Relaxed crystal structures

GeSi9 (I-4m2), relaxed in HSE06:
{"group": "I-4m2", "cell": {"a": 3.865, "c": 27.266}, "sites": [["Ge", "2a", 0, 0, 0], ["Si", "4f", 0, 0.5, 0.0516], ["Si", "4e", 0, 0, 0.601], ["Si", "4f", 0, 0.5, 0.6507], ["Si", "4e", 0, 0, 0.2004], ["Si", "2c", 0, 0.5, 0.25]]}
